Relaxed surfaces of ThW6Br14S20N2H8 (R-3)

Miller indices refer to the conventional cell with roughly a = 9.4 Å, c = 45.6 Å. A slab's termination, or an adsorbate's site, needn't be the most stable one. Unless it was free, the lattice is the bulk crystal's, which may come from another functional.

A (0001) slab (28 Br, 16 H, 4 N, 40 S, 2 Th and 12 W atoms), relaxed in r2SCAN+rVV10 with the first 54 atoms held:
102
Lattice="9.5139 0 0 -4.7569 8.2393 0 0 0 46.4632" pbc="T T F"
Br 0 5.493 14.97
Th 0 0 15.731
Br 4.757 2.746 16.493
S -1.243 4.11 17.148
S 1.82 5.108 17.148
S -0.576 7.261 17.148
Br 7.251 0.229 17.378
Br 1.33 1.845 17.378
Br 5.69 6.165 17.378
W 0.477 4.017 18.799
W -1.517 5.818 18.799
W 1.04 6.644 18.799
S -1.909 3.388 18.964
S 2.777 4.892 18.964
S -0.868 8.198 18.964
S 0 5.493 20.55
Br 1.053 2.373 20.691
Br -3.228 6.141 20.691
Br 2.176 7.965 20.691
H 0.139 0.948 22.256
H -4.005 7.645 22.256
H 3.867 7.885 22.256
N 0 0 22.628
S 4.563 0.92 22.75
S 6.436 3.491 22.75
S 3.273 3.828 22.75
H 0 5.493 22.78
H 0 0 23.653
S 6.241 1.665 23.683
S 3.078 2.002 23.683
S 4.951 4.573 23.683
N 0 5.493 23.805
H -0.139 4.545 24.177
H 0.89 5.847 24.177
H -0.752 6.087 24.177
Br -1.053 3.12 25.742
Br 2.581 5.767 25.742
Br -1.528 7.591 25.742
S 0 0 25.883
S 6.737 0.601 27.469
S 1.909 2.105 27.469
S 5.625 5.534 27.469
W -0.477 1.476 27.634
W 3.717 7.088 27.634
W -3.24 7.914 27.634
Br -1.33 3.648 29.055
Br 2.263 5.263 29.055
Br -0.933 7.568 29.055
S 7.694 0.385 29.286
S 1.243 1.383 29.286
S 5.333 6.471 29.286
Br 4.757 2.746 29.94
Th 0 5.493 30.702
Br 0 0 31.464
H 0 0 8.268
N 0 0 9.281
H 0.955 0.18 9.657
H 8.881 0.737 9.657
H 4.435 7.323 9.657
Br 2.871 0.014 10.667
Br 8.066 2.48 10.667
Br 3.333 5.746 10.667
S 4.757 2.746 10.799
S 5.79 0.088 12.411
S 1.938 3.181 12.411
S 6.543 4.97 12.411
W 3.787 1.537 12.577
W 6.29 2.512 12.577
W 4.194 4.191 12.577
Br -0.915 2.095 14.054
Br 3.4 6.399 14.054
Br -2.485 7.984 14.054
S 5.425 1 14.244
S 2.911 3.041 14.244
S 5.935 4.198 14.244
S 3.508 1.352 32.201
S 6.589 2.362 32.201
S 4.174 4.525 32.201
Br 0.92 3.426 32.398
Br -2.25 5.73 32.398
Br 1.33 7.323 32.398
W 5.235 1.272 33.866
W 3.241 3.07 33.866
W 5.795 3.898 33.866
S 2.84 0.63 34.035
S 7.548 2.144 34.035
S 3.883 5.465 34.035
S 4.757 2.746 35.649
Br 1.48 3.39 35.748
Br -2.561 5.263 35.748
Br 1.081 7.826 35.748
H 0.738 4.876 37.296
H -0.903 5.162 37.296
H 0.165 6.441 37.296
N 0 5.493 37.679
S 1.688 0.799 37.855
S 7.978 1.062 37.855
S 4.605 6.378 37.855
H 0 5.493 38.694
S 0.137 1.843 38.77
S -3.229 7.199 38.77
S 3.092 7.436 38.77
